Relaxed structures: Ge0.875Sn0.125/Si0.90625Sn0.09375 on Si0.59Ge0.41(001)

Each layer is strained to the substrate's lattice, and an alloy is one quasirandom cell.

Bulk Si0.90625Sn0.09375, strained in its (001) plane (29 Si and 3 Sn atoms), relaxed in r2SCAN+rVV10:
32
Lattice="7.8079 0 0 0 7.8079 0 0 0 11.0806" pbc="T T T"
Si 0.021 3.926 0.72
Si 0.042 7.798 0.743
Si 3.869 0.09 0.846
Si 3.883 3.819 0.822
Si 5.876 0.018 2.109
Si 1.933 3.908 2.134
Si 5.874 3.884 2.107
Si 1.934 7.804 2.133
Si 1.95 5.874 3.442
Si 1.933 1.931 3.46
Si 5.875 1.951 3.488
Si 5.855 5.854 3.462
Si 0.02 1.929 4.814
Si 3.882 1.929 4.818
Si 0.036 5.869 4.796
Si 3.865 5.868 4.797
Si 0.133 3.893 6.08
Si 3.765 3.912 6.109
Si 0.024 0.001 6.177
Si 3.883 7.785 6.205
Sn 5.87 3.986 7.492
Si 5.878 7.732 7.49
Si 1.933 0.014 7.593
Si 1.928 3.883 7.585
Si 1.842 5.854 8.895
Si 1.944 1.948 9.012
Si 5.986 5.98 8.993
Sn 5.845 1.846 9.119
Si 0.034 5.882 10.405
Sn 3.891 5.874 10.402
Si 0.132 1.944 10.514
Si 3.758 1.94 10.527

A superlattice of the two layers (43 Ge, 45 Si and 8 Sn atoms), relaxed in r2SCAN:
96
Lattice="7.8079 0 0 0 7.8079 0 0 0 34.4748" pbc="T T T"
Ge 3.92 0.003 0.721
Ge 3.935 3.903 0.712
Ge 7.775 3.941 0.707
Ge 7.795 7.77 0.716
Ge 1.943 3.938 2.111
Ge 5.864 3.919 2.211
Ge 1.946 7.773 2.163
Ge 5.867 7.789 2.203
Ge 1.874 1.979 3.51
Ge 5.942 1.948 3.625
Ge 1.974 5.825 3.644
Ge 5.841 5.854 3.701
Ge 0.058 1.975 5.102
Sn 3.856 1.969 5.121
Ge 0.028 5.834 5.101
Ge 3.882 5.822 5.176
Ge 0.108 7.8 6.512
Ge 0.033 3.915 6.609
Ge 3.778 7.731 6.646
Ge 3.891 3.959 6.745
Sn 5.887 0.051 8.07
Ge 5.906 3.886 8.094
Ge 1.921 3.938 8.177
Ge 1.901 7.764 8.162
Ge 1.876 1.945 9.575
Ge 5.958 2.05 9.652
Ge 1.93 5.855 9.706
Sn 5.852 5.793 9.803
Ge 0.035 1.971 11.174
Sn 3.894 1.968 11.18
Ge 0.107 5.844 11.282
Ge 3.778 5.841 11.309
Ge 0.025 0.008 12.667
Ge 0.053 3.899 12.696
Ge 3.852 3.957 12.817
Ge 3.88 7.753 12.786
Ge 5.895 3.939 14.145
Ge 1.912 7.803 14.213
Ge 5.895 7.769 14.156
Ge 1.91 3.908 14.257
Ge 5.944 1.956 15.543
Ge 1.861 1.941 15.648
Ge 5.885 5.847 15.67
Ge 1.923 5.865 15.709
Sn 3.937 1.952 17.139
Ge 7.772 1.951 17.145
Ge 3.917 5.851 17.135
Ge 7.794 5.852 17.181
Si 7.779 0.004 18.561
Si 7.793 3.895 18.575
Si 3.917 3.994 18.637
Si 3.933 7.712 18.621
Si 1.942 3.91 19.933
Si 1.943 7.795 19.877
Si 5.865 3.923 19.975
Si 5.866 7.78 19.978
Si 1.968 1.917 21.246
Si 5.841 1.948 21.31
Si 1.927 5.884 21.25
Si 5.877 5.85 21.365
Si 0.029 1.922 22.604
Si 3.846 5.87 22.635
Si 3.875 1.924 22.667
Si 0.055 5.87 22.669
Si 0.143 3.872 23.92
Si 0.031 0.016 24.025
Si 3.756 3.912 23.956
Si 3.877 7.783 24.059
Sn 5.872 3.979 25.343
Si 5.88 7.737 25.346
Si 1.927 3.875 25.442
Si 1.932 0.02 25.453
Si 1.84 5.853 26.753
Si 1.945 1.948 26.88
Si 5.988 5.981 26.855
Sn 5.842 1.844 26.997
Si 0.04 5.886 28.276
Sn 3.885 5.879 28.276
Si 0.141 1.942 28.393
Si 3.747 1.936 28.408
Si 0.029 3.93 29.677
Si 0.06 7.797 29.716
Si 3.847 0.093 29.824
Si 3.876 3.817 29.783
Si 5.877 0.028 31.049
Si 1.931 3.914 31.115
Si 5.877 3.88 31.052
Si 1.93 7.804 31.168
Si 5.89 1.95 32.443
Si 5.849 5.861 32.381
Si 1.921 1.965 32.486
Si 1.957 5.847 32.482
Si 3.918 1.954 33.782
Si 7.795 1.954 33.843
Si 3.932 5.856 33.791
Si 7.779 5.856 33.757
